Relaxed surfaces of CaSc2O4 (Pnma)

Miller indices refer to the conventional cell with roughly a = 9.5 Å, b = 3.1 Å, c = 11.1 Å. A slab's termination, or an adsorbate's site, needn't be the most stable one. Unless it was free, the lattice is the bulk crystal's, which may come from another functional.

A (010) slab (12 Ca, 48 O and 24 Sc atoms), relaxed in r2SCAN:
84
Lattice="9.4398 0 0 0 11.0948 0 0 0 22.8639" pbc="T T F"
O 4.876 8.255 7.324
O 0.156 8.387 7.324
O 1.093 0.194 7.595
O 4.075 0.76 7.575
O 6.918 1.801 7.59
O 2.198 3.747 7.59
O 8.794 4.787 7.575
O 5.813 5.353 7.595
Sc 8.799 1.207 7.694
Sc 4.079 4.34 7.694
Ca 2.287 7.303 7.682
Ca 7.006 9.339 7.682
Sc 8.676 6.695 7.818
Sc 3.957 9.947 7.818
Ca 2.382 1.69 8.787
Ca 7.102 3.857 8.787
Sc 5.511 1.235 8.887
Sc 0.791 4.312 8.887
Sc 5.396 6.797 8.911
Sc 0.676 9.845 8.911
O 3.523 5.855 8.992
O 8.243 10.787 8.992
O 9.369 2.396 9.092
O 4.65 3.151 9.092
O 0.764 6.428 9.144
O 7.372 7.552 9.085
O 2.652 9.09 9.085
O 5.484 10.214 9.144
O 1.145 0.193 10.619
O 3.977 0.835 10.632
O 6.756 1.889 10.639
O 2.036 3.658 10.639
O 8.697 4.712 10.632
O 5.865 5.355 10.619
O 4.807 7.939 10.634
O 0.087 8.704 10.634
Sc 8.736 1.204 10.74
Sc 4.016 4.343 10.74
Sc 8.753 6.787 10.827
Ca 2.41 7.225 10.797
Ca 7.13 9.417 10.797
Sc 4.033 9.855 10.827
Sc 5.406 1.239 12.037
Sc 0.687 4.308 12.037
Ca 2.31 1.678 12.067
Ca 7.03 3.87 12.067
Sc 5.424 6.752 12.124
Sc 0.704 9.891 12.124
O 9.352 2.391 12.23
O 4.632 3.156 12.23
O 3.575 5.74 12.244
O 0.742 6.383 12.232
O 7.404 7.437 12.225
O 2.684 9.206 12.225
O 5.462 10.26 12.232
O 8.295 10.902 12.244
O 3.956 0.88 13.72
O 8.676 4.667 13.72
O 6.787 2.005 13.779
O 2.067 3.543 13.779
O 4.79 7.944 13.772
O 0.07 8.699 13.772
O 1.197 0.307 13.871
O 5.917 5.24 13.871
Sc 8.764 1.249 13.953
Sc 4.044 4.298 13.953
Sc 8.649 6.783 13.977
Sc 3.929 9.86 13.977
Ca 2.338 7.238 14.077
Ca 7.058 9.405 14.077
Sc 5.483 1.147 15.046
Sc 0.763 4.4 15.046
Ca 2.433 1.756 15.182
Ca 7.153 3.791 15.182
Sc 5.36 6.755 15.17
Sc 0.64 9.887 15.17
O 3.627 5.741 15.269
O 0.645 6.308 15.289
O 7.242 7.348 15.274
O 2.522 9.294 15.274
O 5.365 10.335 15.289
O 8.347 10.901 15.269
O 9.284 2.708 15.54
O 4.564 2.84 15.54

A (010) slab with F added as an adsorbate (12 Ca, 1 F, 48 O and 24 Sc atoms, net moment 1 μB), relaxed in r2SCAN with the first 42 atoms held:
85
Lattice="9.4398 0 0 0 11.0948 0 0 0 22.8639" pbc="T T F"
O 4.876 8.255 6.074
O 0.156 8.387 6.074
O 1.093 0.194 6.345
O 4.075 0.76 6.325
O 6.918 1.801 6.34
O 2.198 3.747 6.34
O 8.794 4.787 6.325
O 5.813 5.353 6.345
Sc 8.799 1.207 6.444
Sc 4.079 4.34 6.444
Ca 2.287 7.303 6.432
Ca 7.006 9.339 6.432
Sc 8.676 6.695 6.568
Sc 3.957 9.947 6.568
Ca 2.382 1.69 7.537
Ca 7.102 3.857 7.537
Sc 5.511 1.235 7.637
Sc 0.791 4.312 7.637
O 3.523 5.855 7.742
Sc 5.396 6.797 7.661
Sc 0.676 9.845 7.661
O 8.243 10.787 7.742
O 9.369 2.396 7.842
O 4.65 3.151 7.842
O 7.372 7.552 7.835
O 2.652 9.09 7.835
O 0.764 6.428 7.894
O 5.484 10.214 7.894
O 1.145 0.193 9.369
O 3.977 0.835 9.382
O 6.756 1.889 9.389
O 2.036 3.658 9.389
O 8.697 4.712 9.382
O 5.865 5.355 9.369
O 4.807 7.939 9.384
O 0.087 8.704 9.384
Sc 8.736 1.204 9.49
Sc 4.016 4.343 9.49
Ca 2.41 7.225 9.547
Ca 7.13 9.417 9.547
Sc 8.753 6.787 9.577
Sc 4.033 9.855 9.577
Sc 5.404 1.231 10.786
Ca 2.315 1.675 10.819
Sc 0.684 4.292 10.792
Ca 7.025 3.871 10.858
Sc 5.409 6.754 10.922
Sc 0.717 9.908 10.872
O 9.32 2.402 10.978
O 4.626 3.145 10.97
O 3.57 5.762 10.976
O 0.73 6.399 11.005
O 7.409 7.429 10.97
O 2.704 9.177 10.994
O 5.469 10.245 10.987
O 8.283 10.906 10.998
O 3.933 0.872 12.432
O 2.03 3.575 12.45
O 8.707 4.697 12.495
O 0.086 8.728 12.507
O 1.181 0.314 12.573
O 6.777 2.039 12.596
O 5.878 5.205 12.629
Sc 8.704 6.802 12.611
Sc 8.771 1.306 12.729
Sc 4 4.237 12.669
O 4.879 7.895 12.662
Ca 2.348 7.298 12.821
Ca 7.089 9.562 12.787
Sc 3.994 9.858 12.753
Sc 5.387 1.243 13.8
Sc 0.844 4.488 13.804
Ca 2.321 1.778 13.945
O 7.161 7.51 13.855
Sc 0.67 9.915 13.906
O 3.48 5.706 13.954
O 2.55 9.327 14.02
O 5.402 10.428 14.033
O 8.411 10.945 14.047
Ca 7.209 3.891 14.067
O 0.568 6.41 14.06
Sc 5.3 6.498 14.095
O 0.028 2.734 14.276
O 4.325 2.841 14.26
F 6.309 5.331 15.433

A (010) slab (12 Ca, 48 O and 24 Sc atoms), relaxed in HSE06+D4 with the first 42 atoms held:
84
Lattice="9.4398 0 0 0 11.0948 0 0 0 22.8639" pbc="T T F"
O 4.876 8.255 6.074
O 0.156 8.387 6.074
O 1.093 0.194 6.345
O 4.075 0.76 6.325
O 6.918 1.801 6.34
O 2.198 3.747 6.34
O 8.794 4.787 6.325
O 5.813 5.353 6.345
Sc 8.799 1.207 6.444
Sc 4.079 4.34 6.444
Ca 2.287 7.303 6.432
Ca 7.006 9.339 6.432
Sc 8.676 6.695 6.568
Sc 3.957 9.947 6.568
Ca 2.382 1.69 7.537
Ca 7.102 3.857 7.537
Sc 5.511 1.235 7.637
Sc 0.791 4.312 7.637
O 3.523 5.855 7.742
Sc 5.396 6.797 7.661
Sc 0.676 9.845 7.661
O 8.243 10.787 7.742
O 9.369 2.396 7.842
O 4.65 3.151 7.842
O 7.372 7.552 7.835
O 2.652 9.09 7.835
O 0.764 6.428 7.894
O 5.484 10.214 7.894
O 1.145 0.193 9.369
O 3.977 0.835 9.382
O 6.756 1.889 9.389
O 2.036 3.658 9.389
O 8.697 4.712 9.382
O 5.865 5.355 9.369
O 4.807 7.939 9.384
O 0.087 8.704 9.384
Sc 8.736 1.204 9.49
Sc 4.016 4.343 9.49
Ca 2.41 7.225 9.547
Ca 7.13 9.417 9.547
Sc 8.753 6.787 9.577
Sc 4.033 9.855 9.577
Sc 5.398 1.244 10.769
Ca 2.303 1.671 10.791
Ca 7.023 3.876 10.791
Sc 0.678 4.304 10.769
Sc 5.428 6.751 10.855
Sc 0.708 9.891 10.855
O 9.355 2.388 10.968
O 4.635 3.159 10.968
O 3.584 5.738 10.976
O 0.744 6.374 10.961
O 7.406 7.425 10.956
O 2.687 9.217 10.956
O 5.464 10.268 10.961
O 8.304 10.904 10.976
O 3.948 0.872 12.434
O 8.668 4.676 12.434
O 6.784 1.986 12.509
O 2.064 3.562 12.509
O 4.796 7.943 12.494
O 0.076 8.699 12.494
O 1.194 0.313 12.588
O 5.914 5.234 12.588
Sc 8.76 1.239 12.672
Sc 4.04 4.308 12.672
Sc 8.663 6.79 12.693
Sc 3.943 9.852 12.693
Ca 2.35 7.23 12.829
Ca 7.07 9.413 12.829
Sc 5.46 1.154 13.754
Sc 0.74 4.394 13.754
Ca 2.432 1.763 13.88
Ca 7.151 3.784 13.88
Sc 5.379 6.749 13.876
Sc 0.659 9.893 13.876
O 3.658 5.75 13.992
O 0.652 6.293 13.999
O 7.251 7.342 13.983
O 2.531 9.3 13.983
O 5.372 10.35 13.999
O 8.378 10.892 13.992
O 9.264 2.712 14.245
O 4.544 2.835 14.245

A (010) slab with F added as an adsorbate (12 Ca, 1 F, 48 O and 24 Sc atoms, net moment 1 μB), relaxed in HSE06+D4 with the first 42 atoms held:
85
Lattice="9.4398 0 0 0 11.0948 0 0 0 22.8639" pbc="T T F"
O 4.876 8.255 6.074
O 0.156 8.387 6.074
O 1.093 0.194 6.345
O 4.075 0.76 6.325
O 6.918 1.801 6.34
O 2.198 3.747 6.34
O 8.794 4.787 6.325
O 5.813 5.353 6.345
Sc 8.799 1.207 6.444
Sc 4.079 4.34 6.444
Ca 2.287 7.303 6.432
Ca 7.006 9.339 6.432
Sc 8.676 6.695 6.568
Sc 3.957 9.947 6.568
Ca 2.382 1.69 7.537
Ca 7.102 3.857 7.537
Sc 5.511 1.235 7.637
Sc 0.791 4.312 7.637
O 3.523 5.855 7.742
Sc 5.396 6.797 7.661
Sc 0.676 9.845 7.661
O 8.243 10.787 7.742
O 9.369 2.396 7.842
O 4.65 3.151 7.842
O 7.372 7.552 7.835
O 2.652 9.09 7.835
O 0.764 6.428 7.894
O 5.484 10.214 7.894
O 1.145 0.193 9.369
O 3.977 0.835 9.382
O 6.756 1.889 9.389
O 2.036 3.658 9.389
O 8.697 4.712 9.382
O 5.865 5.355 9.369
O 4.807 7.939 9.384
O 0.087 8.704 9.384
Sc 8.736 1.204 9.49
Sc 4.016 4.343 9.49
Ca 2.41 7.225 9.547
Ca 7.13 9.417 9.547
Sc 8.753 6.787 9.577
Sc 4.033 9.855 9.577
Sc 5.396 1.235 10.767
Ca 2.312 1.669 10.793
Ca 7.019 3.878 10.832
Sc 0.677 4.285 10.776
Sc 5.412 6.755 10.91
Sc 0.724 9.911 10.852
O 9.323 2.4 10.966
O 4.633 3.146 10.958
O 3.578 5.757 10.956
O 0.733 6.394 10.982
O 7.416 7.415 10.964
O 2.706 9.19 10.972
O 5.474 10.25 10.967
O 8.291 10.909 10.982
O 3.934 0.863 12.396
O 2.031 3.591 12.419
O 1.185 0.323 12.536
O 8.71 4.709 12.464
O 0.098 8.733 12.478
O 6.783 2.031 12.586
Sc 3.998 4.242 12.633
O 5.875 5.205 12.598
Sc 8.748 6.808 12.571
O 4.874 7.888 12.635
Sc 8.777 1.306 12.701
Sc 4.018 9.847 12.721
Ca 2.378 7.297 12.808
Ca 7.113 9.589 12.77
Sc 5.369 1.253 13.758
Sc 0.844 4.49 13.764
O 7.18 7.516 13.828
Ca 2.318 1.788 13.894
O 3.498 5.702 13.927
Sc 0.699 9.927 13.858
Ca 7.221 3.896 14.017
O 0.594 6.402 14.01
Sc 5.293 6.494 14.048
O 2.567 9.336 13.982
O 5.42 10.445 13.989
O 8.447 10.941 14.018
O 0.033 2.739 14.231
O 4.307 2.839 14.214
F 6.335 5.349 15.383
